Relaxed structures: Hf2CrB6

In Hf2CrB6, one Hf atom in 6 was replaced by Ti, Zr or Ta. All runs used one cell of 27 atoms, in which the atoms and the lattice relaxed.

Hf2CrB6 (P-31m), spin-polarized, relaxed in r2SCAN:
{"group": "P-31m", "cell": {"a": 5.344, "c": 3.394}, "sites": [["B", "6k", 0, 0.329, 0.5002], ["Cr", "1a", 0, 0, 0], ["Hf", "2c", "1/3", "2/3", 0]]}

Hf2CrB6 (started in P-31m), spin-polarized, relaxed in PBEsol:
{"group": "P6/mmm", "cell": {"a": 5.32, "c": 3.344}, "sites": [["B", "6k", 0, 0.3281, 0.5], ["Cr", "1a", 0, 0, 0], ["Hf", "2c", "1/3", "2/3", 0]]}

Hf2CrB6 (P-31m), spin-polarized, relaxed in HSE06:
{"group": "P-31m", "cell": {"a": 5.349, "c": 3.402}, "sites": [["B", "6k", 0, 0.3297, 0.4998], ["Cr", "1a", 0, 0, 0], ["Hf", "2c", "1/3", "2/3", 0]]}

Ti substituting for Hf in Hf2CrB6 (P-31m), 1 in 6, spin-polarized, relaxed in r2SCAN:
{"group": "R32", "cell": {"a": 9.218, "c": 10.088}, "sites": [["B", "18f", 0.1088, 0.887, 0.6642], ["B", "18f", 0.1089, 0.8864, 0.3354], ["B", "18f", 0.109, 0.557, 0.6668], ["Cr", "9e", 0, 0.6674, 0.5], ["Hf", "6c", 0, 0, 0.1674], ["Hf", "9e", 0, 0.3329, 0.5], ["Ti", "3b", 0, 0, 0.5]]}

Ti substituting for Hf in Hf2CrB6 (P-31m), 1 in 6, spin-polarized, relaxed in PBEsol:
{"group": "R32", "cell": {"a": 9.177, "c": 9.934}, "sites": [["B", "18f", 0.1086, 0.8864, 0.1639], ["B", "18f", 0.1086, 0.8858, 0.8358], ["B", "18f", 0.1086, 0.5573, 0.1668], ["Cr", "9d", 0, 0.6674, 0], ["Hf", "6c", 0, 0, 0.3324], ["Hf", "9d", 0, 0.3331, 0], ["Ti", "3a", 0, 0, 0]]}

Ti substituting for Hf in Hf2CrB6 (P-31m), 1 in 6, spin-polarized, relaxed in HSE06:
{"group": "R32", "cell": {"a": 9.223, "c": 10.104}, "sites": [["B", "18f", 0.1089, 0.8873, 0.1641], ["B", "18f", 0.1091, 0.8868, 0.8356], ["B", "18f", 0.1092, 0.5567, 0.1669], ["Cr", "9d", 0, 0.6674, 0], ["Hf", "6c", 0, 0, 0.3326], ["Hf", "9d", 0, 0.333, 0], ["Ti", "3a", 0, 0, 0]]}

Zr substituting for Hf in Hf2CrB6 (P-31m), 1 in 6, spin-polarized, relaxed in r2SCAN:
{"group": "R32", "cell": {"a": 9.268, "c": 10.209}, "sites": [["B", "18f", 0.1091, 0.5568, 0.8342], ["B", "18f", 0.1093, 0.5569, 0.4991], ["B", "18f", 0.1097, 0.8862, 0.4998], ["Cr", "9d", 0, 0.6663, 0], ["Hf", "6c", 0, 0, 0.3333], ["Hf", "9d", 0, 0.3332, 0], ["Zr", "3a", 0, 0, 0]]}

Zr substituting for Hf in Hf2CrB6 (P-31m), 1 in 6, spin-polarized, relaxed in PBEsol:
{"group": "R32", "cell": {"a": 9.224, "c": 10.051}, "sites": [["B", "18f", 0.1088, 0.5572, 0.8342], ["B", "18f", 0.109, 0.5573, 0.4992], ["B", "18f", 0.1093, 0.8856, 0.4999], ["Cr", "9d", 0, 0.6664, 0], ["Hf", "6c", 0, 0, 0.3333], ["Hf", "9d", 0, 0.3331, 0], ["Zr", "3a", 0, 0, 0]]}

Zr substituting for Hf in Hf2CrB6 (P-31m), 1 in 6, spin-polarized, relaxed in HSE06:
{"group": "R32", "cell": {"a": 9.273, "c": 10.222}, "sites": [["B", "18f", 0.1095, 0.5566, 0.3341], ["B", "18f", 0.1096, 0.5568, 0.9994], ["B", "18f", 0.1099, 0.8866, 0], ["Cr", "9e", 0, 0.6664, 0.5], ["Hf", "6c", 0, 0, 0.1668], ["Hf", "9e", 0, 0.3333, 0.5], ["Zr", "3b", 0, 0, 0.5]]}

Ta substituting for Hf in Hf2CrB6 (P-31m), 1 in 6, spin-polarized, relaxed in r2SCAN:
{"group": "R32", "cell": {"a": 9.238, "c": 10.125}, "sites": [["B", "18f", 0.1093, 0.8862, 0.8338], ["B", "18f", 0.1094, 0.8864, 0.166], ["B", "18f", 0.1095, 0.557, 0.1669], ["Cr", "9d", 0, 0.6664, 0], ["Hf", "6c", 0, 0, 0.3326], ["Hf", "9d", 0, 0.3327, 0], ["Ta", "3a", 0, 0, 0]]}

Ta substituting for Hf in Hf2CrB6 (P-31m), 1 in 6, spin-polarized, relaxed in PBEsol:
{"group": "R32", "cell": {"a": 9.199, "c": 9.969}, "sites": [["B", "18f", 0.1091, 0.8857, 0.8341], ["B", "18f", 0.1091, 0.8858, 0.1658], ["B", "18f", 0.1092, 0.5573, 0.1669], ["Cr", "9d", 0, 0.6666, 0], ["Hf", "6c", 0, 0, 0.3326], ["Hf", "9d", 0, 0.3329, 0], ["Ta", "3a", 0, 0, 0]]}

Ta substituting for Hf in Hf2CrB6 (P-31m), 1 in 6, spin-polarized, relaxed in HSE06:
{"group": "R32", "cell": {"a": 9.239, "c": 10.15}, "sites": [["B", "18f", 0.1094, 0.8865, 0.3335], ["B", "18f", 0.1095, 0.8869, 0.666], ["B", "18f", 0.1097, 0.5567, 0.6671], ["Cr", "9e", 0, 0.6663, 0.5], ["Hf", "6c", 0, 0, 0.1673], ["Hf", "9e", 0, 0.3329, 0.5], ["Ta", "3b", 0, 0, 0.5]]}
